Relaxed surfaces of PtTa7B8 (Pmmn)

Miller indices refer to the conventional cell with roughly a = 3.1 Å, b = 3.3 Å, c = 34.1 Å. A slab's termination, or an adsorbate's site, needn't be the most stable one. Unless it was free, the lattice is the bulk crystal's, which may come from another functional.

A (001) slab (16 B, 2 Pt and 14 Ta atoms), relaxed in r2SCAN:
32
Lattice="3.1527 0 0 0 3.3057 0 0 0 47.3712" pbc="T T F"
Pt 0 0 7.396
Ta 1.576 1.653 8.907
B 0 0 9.749
B 1.576 0 10.62
Ta 0 1.653 11.526
B 1.576 0 12.435
B 0 0 13.399
Ta 1.576 1.653 14.12
Ta 0 0 15.928
B 1.576 1.653 16.668
B 0 1.653 17.716
Ta 1.576 0 18.448
Ta 0 1.653 20.258
B 1.576 0 20.996
B 0 0 22.044
Ta 1.576 1.653 22.78
Ta 0 0 24.592
B 1.576 1.653 25.327
B 0 1.653 26.375
Ta 1.576 0 27.113
Ta 0 1.653 28.923
B 1.576 0 29.655
B 0 0 30.703
Ta 1.576 1.653 31.443
Ta 0 0 33.251
B 1.576 1.653 33.972
B 0 1.653 34.936
Ta 1.576 0 35.845
B 0 1.653 36.751
B 1.576 1.653 37.622
Ta 0 0 38.464
Pt 1.576 1.653 39.975

A (001) slab with Pt2 beyond the crystal's formula (32 B, 6 Pt and 28 Ta atoms), relaxed in r2SCAN:
66
Lattice="3.1527 0 0 0 6.6114 0 0 0 50.4867" pbc="T T F"
Pt 1.576 4.959 7.697
Pt 0 0.119 9.02
Pt 0 3.187 9.02
Ta 1.576 4.959 10.388
Ta 1.576 1.653 10.533
B 0 3.319 11.311
B 0 6.598 11.311
B 1.576 3.331 12.184
B 1.576 6.586 12.184
Ta 0 1.653 13.084
Ta 0 4.959 13.081
B 1.576 3.31 13.996
B 1.576 6.607 13.996
B 0 3.309 14.957
B 0 6.608 14.957
Ta 1.576 1.653 15.67
Ta 1.576 4.959 15.673
Ta 0 0 17.486
Ta 0 3.305 17.486
B 1.576 1.653 18.226
B 1.576 4.959 18.226
B 0 1.653 19.272
B 0 4.959 19.272
Ta 1.576 0 20.004
Ta 1.576 3.305 20.004
Ta 0 1.653 21.816
Ta 0 4.959 21.816
B 1.576 0 22.554
B 1.576 3.306 22.554
B 0 0 23.601
B 0 3.306 23.601
Ta 1.576 1.653 24.336
Ta 1.576 4.959 24.336
Ta 0 0 26.15
Ta 0 3.306 26.151
B 1.576 1.653 26.885
B 1.576 4.959 26.886
B 0 1.653 27.933
B 0 4.959 27.933
Ta 1.576 0 28.67
Ta 1.576 3.306 28.671
Ta 0 1.653 30.483
Ta 0 4.959 30.483
B 1.576 0 31.215
B 1.576 3.306 31.215
B 0 0 32.261
B 0 3.306 32.26
Ta 1.576 1.653 33
Ta 1.576 4.959 33
Ta 0 0 34.817
Ta 0 3.306 34.814
B 1.576 1.656 35.529
B 1.576 4.955 35.529
B 0 1.657 36.491
B 0 4.954 36.491
Ta 1.576 0 37.403
Ta 1.576 3.306 37.405
B 0 1.678 38.303
B 0 4.933 38.303
B 1.576 1.666 39.176
B 1.576 4.945 39.176
Ta 0 0 39.953
Ta 0 3.306 40.099
Pt 1.576 1.534 41.467
Pt 1.576 5.077 41.467
Pt 0 3.306 42.79

A (001) slab with B6PtTa7 beyond the crystal's formula (62 B, 8 Pt and 56 Ta atoms), relaxed in r2SCAN:
126
Lattice="4.568 0 0 0.2164 4.5629 0 0 0 81.4002" pbc="T T F"
Pt 0 0 7.515
Pt 2.392 2.281 7.451
Ta 2.284 0 8.942
Ta 0.108 2.281 8.942
B 2.392 2.281 9.791
B 3.47 1.151 10.646
B 1.314 3.412 10.646
Ta 1.187 1.132 11.528
Ta 3.598 3.431 11.528
B 3.481 1.139 12.425
B 1.303 3.423 12.425
B 0 0 13.397
B 2.392 2.281 13.384
Ta 2.284 0 14.113
Ta 0.108 2.281 14.113
Ta 0 0 15.928
Ta 2.392 2.281 15.926
B 2.284 0 16.671
B 0.108 2.281 16.671
B 1.196 1.141 17.712
B 3.588 3.422 17.712
Ta 3.48 1.141 18.446
Ta 1.305 3.422 18.446
Ta 1.196 1.141 20.259
Ta 3.588 3.422 20.259
B 3.48 1.141 20.998
B 1.304 3.422 20.998
B 0 0 22.042
B 2.392 2.281 22.042
Ta 2.284 0 22.778
Ta 0.108 2.281 22.778
Ta 0 0 24.592
Ta 2.392 2.281 24.593
B 2.284 0 25.329
B 0.108 2.281 25.329
B 1.196 1.141 26.376
B 3.588 3.422 26.376
Ta 3.48 1.141 27.112
Ta 1.304 3.422 27.112
Ta 1.196 1.141 28.925
Ta 3.588 3.422 28.925
B 3.48 1.141 29.652
B 1.304 3.422 29.652
B 0 0 30.702
B 2.392 2.281 30.702
Ta 2.284 0 31.44
Ta 0.108 2.281 31.44
Ta 0 0 33.255
Ta 2.392 2.281 33.255
B 2.284 0 33.966
B 0.108 2.281 33.966
B 1.196 1.141 34.929
B 3.588 3.422 34.929
Ta 3.48 1.141 35.841
Ta 1.304 3.422 35.841
B 1.196 1.141 36.736
B 3.588 3.422 36.736
B 2.284 0 37.62
B 0.108 2.281 37.62
Ta 0 0 38.432
Ta 2.392 2.281 38.431
Pt 2.284 0 39.919
Pt 0.108 2.281 39.919
Pt 0 0 41.481
Pt 2.392 2.281 41.481
Ta 2.284 0 42.968
Ta 0.108 2.281 42.969
B 0 0 43.78
B 2.392 2.281 43.78
B 3.48 1.141 44.665
B 1.304 3.422 44.665
Ta 1.196 1.141 45.559
Ta 3.588 3.422 45.559
B 3.48 1.141 46.471
B 1.304 3.422 46.471
B 0 0 47.434
B 2.392 2.281 47.434
Ta 2.284 0 48.146
Ta 0.108 2.281 48.146
Ta 0 0 49.961
Ta 2.392 2.281 49.961
B 2.284 0 50.698
B 0.108 2.281 50.698
B 1.196 1.141 51.748
B 3.588 3.422 51.748
Ta 3.48 1.141 52.476
Ta 1.304 3.422 52.476
Ta 1.196 1.141 54.288
Ta 3.588 3.422 54.288
B 3.48 1.141 55.024
B 1.304 3.422 55.024
B 0 0 56.072
B 2.392 2.281 56.072
Ta 2.284 0 56.808
Ta 0.108 2.281 56.807
Ta 0 0 58.622
Ta 2.392 2.281 58.622
B 2.284 0 59.358
B 0.108 2.281 59.358
B 1.196 1.141 60.402
B 3.588 3.422 60.402
Ta 3.48 1.141 61.141
Ta 1.304 3.422 61.141
Ta 1.196 1.141 62.954
Ta 3.589 3.422 62.954
B 3.48 1.141 63.689
B 1.304 3.422 63.689
B 0 0 64.73
B 2.392 2.281 64.73
Ta 2.284 0 65.472
Ta 0.108 2.281 65.475
Ta 0 0 67.287
Ta 2.392 2.281 67.287
B 2.284 0 68.004
B 0.108 2.281 68.016
B 1.197 1.139 68.976
B 3.587 3.423 68.976
Ta 3.471 1.132 69.872
Ta 1.314 3.431 69.872
B 1.186 1.151 70.754
B 3.598 3.412 70.754
B 0.108 2.281 71.609
Ta 0 0 72.459
Ta 2.392 2.281 72.459
Pt 2.284 0 73.885
Pt 0.108 2.281 73.95
